Relaxed crystal structures

Li3AlSb2 (Cmce), relaxed in r2SCAN+rVV10:
{"group": "Cmce", "cell": {"a": 12.796, "b": 13.061, "c": 6.437}, "sites": [["Li", "8d", 0.3826, 0, 0], ["Li", "16g", 0.1223, 0.2569, -0.0141], ["Al", "8d", 0.1326, 0, 0], ["Sb", "8f", 0, 0.1192, 0.2179], ["Sb", "8e", 0.25, 0.3795, 0.25]]}

GaAl2Sb3 (Imm2), relaxed in r2SCAN+rVV10:
{"group": "Imm2", "cell": {"a": 4.345, "b": 39.076, "c": 6.135}, "sites": [["Ga", "2a", 0, 0, 0], ["Ga", "4d", 0, 0.4451, -0.0006], ["Al", "4d", 0, 0.1105, -0.0012], ["Al", "4d", 0, 0.2222, -0.0015], ["Al", "4d", 0, 0.3338, -0.0015], ["Sb", "4d", 0, 0.055, 0.2515], ["Sb", "4d", 0, 0.1664, 0.2481], ["Sb", "4d", 0, 0.278, 0.2483], ["Sb", "4d", 0, 0.3896, 0.2481], ["Sb", "2b", 0, 0.5, 0.252]]}

Ga4Al5Sb9 (C2), relaxed in r2SCAN+rVV10:
{"group": "C2", "cell": {"a": 13.716, "b": 6.131, "c": 13.022, "beta": 108.45}, "sites": [["Al", "2a", 0, 0, 0], ["Al", "4c", 0.3334, 0.001, 0.1116], ["Ga", "4c", 0.6665, 0.0006, 0.2228], ["Ga", "4c", 0.0001, 0.0011, 0.3334], ["Al", "4c", 0.3334, 0.0009, 0.4442], ["Sb", "4c", 0.6668, 0.2486, 0.0565], ["Sb", "4c", 0.0006, 0.2505, 0.1676], ["Sb", "4c", 0.3334, 0.2533, 0.2779], ["Sb", "4c", 0.6659, 0.2505, 0.3882], ["Sb", "2b", 0, 0.2483, 0.5]]}

Ga3Sb2P (Cc), relaxed in r2SCAN+rVV10:
{"group": "Cc", "cell": {"a": 7.187, "b": 12.473, "c": 7.173, "beta": 109.2}, "sites": [["P", "4a", 0, 0.0773, 0], ["Sb", "4a", 0.0002, 0.4135, 0], ["Sb", "4a", -0.0004, 0.7535, -0.0002], ["Ga", "4a", 0.3492, 0.0826, 0.1133], ["Ga", "4a", 0.3907, 0.4284, 0.1446], ["Ga", "4a", 0.383, 0.7329, 0.1151]]}

Ga4Al5Sb9 (P3m1), relaxed in r2SCAN+rVV10:
{"group": "P3m1", "cell": {"a": 4.338, "c": 31.868}, "sites": [["Ga", "1a", 0, 0, 0], ["Ga", "1b", "1/3", "2/3", 0.1102], ["Ga", "1c", "2/3", "1/3", 0.2205], ["Ga", "1a", 0, 0, 0.3308], ["Al", "1b", "1/3", "2/3", 0.4418], ["Al", "1c", "2/3", "1/3", 0.5537], ["Al", "1a", 0, 0, 0.6654], ["Al", "1b", "1/3", "2/3", 0.7771], ["Al", "1c", "2/3", "1/3", 0.8888], ["Sb", "1a", 0, 0, 0.0829], ["Sb", "1b", "1/3", "2/3", 0.1932], ["Sb", "1c", "2/3", "1/3", 0.3035], ["Sb", "1a", 0, 0, 0.4139], ["Sb", "1b", "1/3", "2/3", 0.5256], ["Sb", "1c", "2/3", "1/3", 0.6373], ["Sb", "1a", 0, 0, 0.7491], ["Sb", "1b", "1/3", "2/3", 0.8608], ["Sb", "1c", "2/3", "1/3", 0.9725]]}
